Relaxed structures: I-42d SiO2(001) on P-4m2 InGaSb2(100) [zincblende (110)]

6 cells of SiO2(001) on 5 of InGaSb2(100), with [2-10] along [02-1]; the film is strained by +1.7% and −2.5% in the plane and +0.2% along its normal. The learned potential PET-MAD placed the film on the substrate, for up to three pairs of terminations. DFT then relaxed up to 6 Å on each side of the interface, with the rest of the substrate held and the rest of the film rigid, and the same atoms of each slab alone.

The strained slab of I-42d SiO2(001) alone (120 O and 60 Si atoms), relaxed in r2SCAN+rVV10:
180
Lattice="-8.8893 6.3882 0 -4.4447 -12.7764 0 0 0 32" pbc="T T F"
O -8.752 -4.437 7.656
O -4.302 -2.311 7.66
O -8.754 6.209 7.656
O -9.452 -6.919 8.574
O -5.005 -4.793 8.575
O -9.452 3.727 8.576
Si -8.497 -5.649 8.762
Si -4.049 -3.524 8.766
Si -8.497 4.997 8.762
Si -4.781 -11.93 8.885
Si -9.226 -3.411 8.884
Si -4.777 -1.287 8.888
O -6.243 -11.24 9.002
O -12.598 -4.376 9.029
O -10.688 -2.722 8.999
O -8.154 -2.245 9.029
O -6.239 -0.597 8.999
O -3.704 -0.122 9.036
O -7.027 -6.251 9.079
O -2.579 -4.126 9.086
O -7.026 4.396 9.079
Si -10.265 -7.576 9.808
Si -5.821 -5.447 9.81
Si -1.375 -3.317 9.813
Si -7.452 -1.135 9.95
O -9.046 -4.647 9.968
Si -11.898 -3.265 9.95
O -4.601 -2.524 9.972
O -0.156 -0.39 9.97
Si -3.007 0.992 9.954
O -4.129 -8.617 10.455
O -8.57 -0.096 10.453
O -4.13 2.027 10.457
O -10.985 -6.465 10.703
O -6.542 -4.335 10.702
O -2.096 -2.204 10.704
O -9.236 -8.347 10.772
O -4.793 -6.216 10.776
O -9.234 2.305 10.779
O -11.226 -3.864 11.285
O -6.782 -1.734 11.285
O -2.333 0.397 11.29
Si -4.428 -7.538 11.631
Si -8.871 0.98 11.631
Si -4.428 3.109 11.631
Si -11.065 -5.362 11.85
Si -6.62 -3.232 11.85
Si -2.175 -1.103 11.852
O -7.556 -9.591 12.567
O -5.709 -7.81 12.577
O -3.111 -7.462 12.568
O -10.153 0.706 12.575
O -7.555 1.054 12.568
O -5.71 2.838 12.577
O -12.432 -5.572 12.68
O -9.737 -5.51 12.746
O -7.987 -3.442 12.681
O -5.292 -3.381 12.746
O -3.542 -1.312 12.681
O -0.847 -1.253 12.748
Si -6.622 -8.712 13.564
Si -8.845 -4.453 13.564
Si -4.4 -2.324 13.564
Si -11.067 -0.194 13.564
Si -6.622 1.935 13.564
Si -8.845 6.194 13.564
O -5.585 -9.532 14.483
O -7.663 -7.895 14.484
O -3.219 -5.766 14.484
O -7.807 -5.274 14.483
O -9.885 -3.636 14.484
O -3.363 -3.144 14.483
O -5.441 -1.507 14.484
O -10.03 -1.015 14.483
O -0.996 0.622 14.484
O -5.585 1.115 14.483
O -7.663 2.752 14.484
O -7.807 5.373 14.483
Si -5.51 -10.842 15.418
Si -7.733 -6.584 15.418
Si -3.288 -4.454 15.418
Si -9.955 -2.325 15.418
Si -5.51 -0.195 15.418
Si -7.733 4.063 15.418
O -6.853 -10.899 16.314
O -4.163 -10.783 16.308
O -9.076 -6.641 16.314
O -6.386 -6.524 16.308
O -4.631 -4.511 16.314
O -1.941 -4.394 16.308
O -11.298 -2.382 16.314
O -8.608 -2.265 16.308
O -6.853 -0.252 16.314
O -4.163 -0.135 16.308
O -9.076 4.006 16.314
O -6.386 4.123 16.308
Si -9.956 -7.647 17.221
Si -5.511 -5.518 17.221
Si -12.178 -3.388 17.221
Si -7.734 -1.259 17.221
Si -3.289 0.871 17.221
Si -9.956 3 17.221
O -4.33 -8.96 18.14
O -8.918 -8.468 18.14
O -10.997 -6.83 18.14
O -4.474 -6.338 18.14
O -6.552 -4.701 18.14
O -11.141 -4.209 18.14
O -2.107 -2.572 18.14
O -6.696 -2.08 18.14
O -8.774 -0.442 18.14
O -2.251 0.05 18.14
O -4.33 1.687 18.14
O -8.918 2.179 18.14
Si -4.399 -7.648 19.074
Si -11.066 -5.519 19.074
Si -6.622 -3.389 19.074
Si -2.177 -1.26 19.074
Si -8.844 0.869 19.074
Si -4.399 2.999 19.074
O -7.503 -9.646 19.963
O -3.058 -7.516 19.963
O -9.725 -5.387 19.963
O -5.281 -3.257 19.963
O -0.836 -1.128 19.963
O -7.503 1.001 19.963
O -5.664 -7.755 20.054
O -12.331 -5.626 20.054
O -7.886 -3.496 20.054
O -3.442 -1.367 20.054
O -10.109 0.762 20.054
O -5.664 2.892 20.054
Si -6.792 -8.535 20.892
Si -2.348 -6.405 20.892
Si -9.015 -4.276 20.892
Si -4.57 -2.146 20.892
Si -0.125 -0.017 20.892
Si -6.792 2.112 20.892
O -5.617 -11.688 21.403
O -7.84 -7.429 21.403
O -3.395 -5.3 21.403
O -10.062 -3.17 21.403
O -5.617 -1.041 21.403
O -7.84 3.218 21.403
O -6.18 -9.271 22.194
O -8.403 -5.013 22.194
O -3.958 -2.883 22.194
O -10.625 -0.754 22.194
O -6.18 1.376 22.194
O -8.403 5.635 22.194
Si -6.016 -10.795 22.689
Si -8.238 -6.536 22.689
Si -3.794 -4.407 22.689
Si -10.461 -2.277 22.689
Si -6.016 -0.148 22.689
Si -8.238 4.111 22.689
O -9.625 -7.139 23.267
O -5.181 -5.009 23.267
O -11.848 -2.88 23.267
O -7.403 -0.75 23.267
O -2.958 1.379 23.267
O -9.625 3.508 23.267
O -4.893 -10.865 23.844
O -7.115 -6.606 23.844
O -2.671 -4.477 23.844
O -9.337 -2.347 23.844
O -4.893 -0.218 23.844
O -7.115 4.041 23.844
Si -10.028 -8.416 24.163
Si -5.583 -6.287 24.163
Si -12.25 -4.158 24.163
Si -7.805 -2.028 24.163
Si -3.361 0.101 24.163
Si -10.028 2.231 24.163
O -9.091 -9.264 24.994
O -4.647 -7.135 24.994
O -11.314 -5.005 24.994
O -6.869 -2.876 24.994
O -2.424 -0.746 24.994
O -9.091 1.383 24.994

The interface (25 Ga, 25 In, 120 O, 50 Sb and 60 Si atoms), relaxed in r2SCAN+rVV10:
280
Lattice="-8.8893 6.3882 0 -4.4447 -12.7764 0 0 0 53.76" pbc="T T F"
Sb -4.447 -11.217 7.252
Sb -8.892 -4.829 7.252
Sb -4.447 -4.829 7.252
Sb -8.892 1.559 7.252
Sb -4.447 1.559 7.252
Ga -6.67 -10.019 8.112
Ga -11.115 -3.631 8.112
Ga -6.67 -3.631 8.112
Ga -2.225 -3.631 8.112
Ga -6.67 2.757 8.112
In -4.442 -12.697 9.685
In -8.887 -6.309 9.685
In -4.442 -6.309 9.685
In -8.887 0.08 9.685
In -4.442 0.08 9.685
Sb -6.668 -8.041 9.845
Sb -11.112 -1.653 9.845
Sb -6.668 -1.653 9.845
Sb -2.223 -1.653 9.845
Sb -6.668 4.736 9.845
Sb -4.445 -11.069 12.012
Ga -6.667 -9.582 12.012
Sb -8.889 -4.681 12.012
Sb -4.445 -4.681 12.012
Ga -11.112 -3.194 12.012
Ga -6.667 -3.194 12.012
Ga -2.222 -3.194 12.012
Sb -8.889 1.708 12.012
Sb -4.445 1.708 12.012
Ga -6.667 3.194 12.012
Sb -6.667 -8.096 14.235
In -8.889 -6.388 14.235
In -4.445 -6.388 14.235
Sb -11.112 -1.707 14.235
Sb -6.667 -1.707 14.235
Sb -2.222 -1.707 14.235
In -8.889 0 14.235
In -4.445 0 14.235
In 0 0 14.235
Sb -6.667 4.681 14.235
Sb -4.445 -11.069 16.457
Ga -6.667 -9.582 16.457
Sb -8.889 -4.681 16.457
Sb -4.445 -4.681 16.457
Ga -11.112 -3.194 16.457
Ga -6.667 -3.194 16.457
Ga -2.222 -3.194 16.457
Sb -8.889 1.708 16.457
Sb -4.445 1.708 16.457
Ga -6.667 3.194 16.457
Sb -6.667 -8.096 18.68
In -8.889 -6.388 18.68
In -4.445 -6.388 18.68
Sb -11.112 -1.707 18.68
Sb -6.667 -1.707 18.68
Sb -2.222 -1.707 18.68
In -8.889 0 18.68
In -4.445 0 18.68
In 0 0 18.68
Sb -6.667 4.681 18.68
Sb -4.445 -11.069 20.902
Ga -6.667 -9.582 20.902
Sb -8.889 -4.681 20.902
Sb -4.445 -4.681 20.902
Ga -11.112 -3.194 20.902
Ga -6.667 -3.194 20.902
Ga -2.222 -3.194 20.902
Sb -8.889 1.708 20.902
Sb -4.445 1.708 20.902
Ga -6.667 3.194 20.902
In -8.92 -0.061 23.023
In -4.484 -6.359 23.149
Sb -11.159 -1.688 23.074
Sb -6.668 -1.691 23.093
In -4.384 -0.066 23.08
Sb -6.661 4.726 23.089
Sb -6.691 -8.093 23.186
In -8.883 -6.317 23.187
Sb -2.187 -1.798 23.194
In -0.036 0.019 23.177
Sb -8.793 1.559 25.24
Ga -6.67 3.157 25.22
Ga -11.183 -3.152 25.285
Sb -4.471 1.633 25.278
Sb -4.495 -10.965 25.397
Sb -4.483 -4.618 25.364
Sb -8.89 -4.547 25.415
Ga -2.084 -3.336 25.447
Ga -6.611 -3.062 25.37
Ga -6.821 -9.538 25.468
In -9.355 -6.553 27.313
In -12.697 -6.471 27.317
Sb -11.434 -1.378 27.279
In -8.875 -0.218 27.405
Sb -1.848 -1.57 27.475
In -4.191 -0.022 27.523
In -5 -6.286 27.558
Sb -6.651 4.094 27.637
Sb -6.476 -1.721 27.693
Sb -7.092 -8.185 27.792
O -10.851 -5.365 28.476
O -8.986 1.324 28.709
O -3.507 1.348 28.912
O -5.642 -4.935 28.982
Si -5.797 -3.468 29.544
Si -7.732 -10.075 29.675
Si -11.664 -1.922 29.737
Si -10.483 -4.79 29.926
Si -0.955 -1.812 29.888
O -10.772 -3.205 30.115
O -4.397 -2.893 30.14
Si -8.422 1.796 30.098
O -8.826 5.845 30.143
O -8.899 -5.102 30.215
O -6.787 1.598 30.187
O -4.325 -8.308 30.282
O -8.926 3.331 30.337
O -10.909 -0.641 30.373
O -6.342 -10.023 30.519
O -6.954 -3.369 30.696
O -4.557 2.988 30.683
O -2.247 -1.552 30.841
O -11.37 -5.426 31.106
Si -5.375 -9.007 31.326
Si -5.659 1.939 31.305
Si -7.893 -4.518 31.355
Si -3.441 -2.509 31.382
O -9.068 1.006 31.357
Si -12.387 -6.592 31.478
Si -10.037 -0.224 31.665
O -4.823 0.678 31.904
O -6.908 -5.6 32.016
O -2.674 -3.79 31.984
O -7.031 4.985 32.04
O -9.065 -1.407 32.141
O -6.339 -8.052 32.2
O -4.423 -9.827 32.322
O -8.835 -3.956 32.542
O -4.33 -1.798 32.52
O -6.519 2.507 32.55
O -4.516 -12.472 32.629
O -2.208 -6.211 32.826
Si -6.702 -6.762 33.113
Si -4.584 -0.332 33.15
Si -6.8 3.928 33.233
Si -2.385 -4.675 33.297
Si -8.983 -2.534 33.274
Si -4.519 -11.037 33.372
O -8.043 -6.85 34.028
O -3.258 -0.016 34.032
O -9.935 -8.603 34.13
O -5.419 -6.496 34.066
O -10.367 -2.461 34.107
O -5.909 -0.334 34.088
O -9.916 2.062 34.09
O -5.885 -10.889 34.215
O -3.68 -4.488 34.234
O -7.682 -2.324 34.199
O -8.124 3.964 34.151
O -12.084 -4.544 34.277
Si -9.016 -7.674 35.053
Si -4.571 -5.544 35.053
Si -11.238 -3.415 35.053
Si -6.794 -1.286 35.053
Si -2.349 0.844 35.053
Si -9.016 2.973 35.053
O -3.39 -8.986 35.973
O -7.978 -8.494 35.972
O -10.057 -6.857 35.973
O -3.534 -6.365 35.972
O -5.612 -4.728 35.973
O -10.201 -4.236 35.972
O -1.167 -2.598 35.973
O -5.756 -2.106 35.972
O -7.834 -0.469 35.973
O -1.311 0.023 35.972
O -3.39 1.661 35.973
O -7.978 2.153 35.972
Si -7.904 -9.804 36.907
Si -3.459 -7.675 36.907
Si -10.126 -5.546 36.907
Si -5.682 -3.416 36.907
Si -1.237 -1.287 36.907
Si -7.904 0.843 36.907
O -6.557 -9.744 37.797
O -4.802 -7.732 37.803
O -11.469 -5.603 37.803
O -8.779 -5.486 37.797
O -7.024 -3.473 37.803
O -4.334 -3.356 37.797
O -2.58 -1.344 37.803
O -11.001 -1.227 37.797
O -9.247 0.786 37.803
O -6.557 0.903 37.797
O -4.802 2.915 37.803
O -8.779 5.161 37.797
Si -5.682 -8.738 38.71
Si -12.349 -6.609 38.71
Si -7.905 -4.48 38.71
Si -3.46 -2.35 38.71
Si -10.127 -0.221 38.71
Si -5.682 1.909 38.71
O -4.501 -12.181 39.629
O -4.645 -9.559 39.629
O -6.723 -7.922 39.629
O -11.312 -7.43 39.629
O -2.279 -5.792 39.629
O -6.867 -5.3 39.629
O -8.945 -3.663 39.629
O -2.423 -3.171 39.629
O -4.501 -1.534 39.629
O -9.089 -1.041 39.629
O -4.645 1.088 39.629
O -6.723 2.725 39.629
Si -4.571 -10.869 40.563
Si -6.793 -6.61 40.563
Si -2.348 -4.481 40.563
Si -9.015 -2.351 40.563
Si -4.571 -0.222 40.563
Si -6.793 4.037 40.563
O -5.835 -10.976 41.543
O -9.897 -8.608 41.452
O -8.057 -6.717 41.543
O -5.452 -6.478 41.452
O -3.613 -4.588 41.543
O -12.119 -4.349 41.452
O -10.28 -2.458 41.543
O -7.674 -2.219 41.452
O -5.835 -0.329 41.543
O -3.23 -0.09 41.452
O -9.897 2.039 41.452
O -8.057 3.93 41.543
Si -9.186 -7.497 42.38
Si -4.741 -5.367 42.38
Si -11.408 -3.238 42.38
Si -6.964 -1.108 42.38
Si -2.519 1.021 42.38
Si -9.186 3.15 42.38
O -3.566 -8.52 42.892
O -10.233 -6.391 42.892
O -5.789 -4.262 42.892
O -1.344 -2.132 42.892
O -8.011 -0.003 42.892
O -3.566 2.127 42.892
O -8.574 -8.233 43.682
O -4.129 -6.104 43.682
O -10.796 -3.974 43.682
O -6.352 -1.845 43.682
O -1.907 0.284 43.682
O -8.574 2.414 43.682
Si -8.409 -9.757 44.178
Si -3.965 -7.627 44.178
Si -10.632 -5.498 44.178
Si -6.187 -3.369 44.178
Si -1.743 -1.239 44.178
Si -8.409 0.89 44.178
O -5.352 -8.23 44.756
O -12.019 -6.1 44.756
O -7.574 -3.971 44.756
O -3.13 -1.842 44.756
O -9.796 0.288 44.756
O -5.352 2.417 44.756
O -7.286 -9.827 45.333
O -2.842 -7.697 45.333
O -9.509 -5.568 45.333
O -5.064 -3.439 45.333
O -0.619 -1.309 45.333
O -7.286 0.82 45.333
Si -5.754 -9.508 45.652
Si -7.976 -5.249 45.652
Si -3.532 -3.12 45.652
Si -10.199 -0.99 45.652
Si -5.754 1.139 45.652
Si -7.977 5.398 45.652
O -4.818 -10.355 46.483
O -7.04 -6.097 46.483
O -2.595 -3.967 46.483
O -9.262 -1.838 46.483
O -4.818 0.292 46.483
O -7.04 4.55 46.483
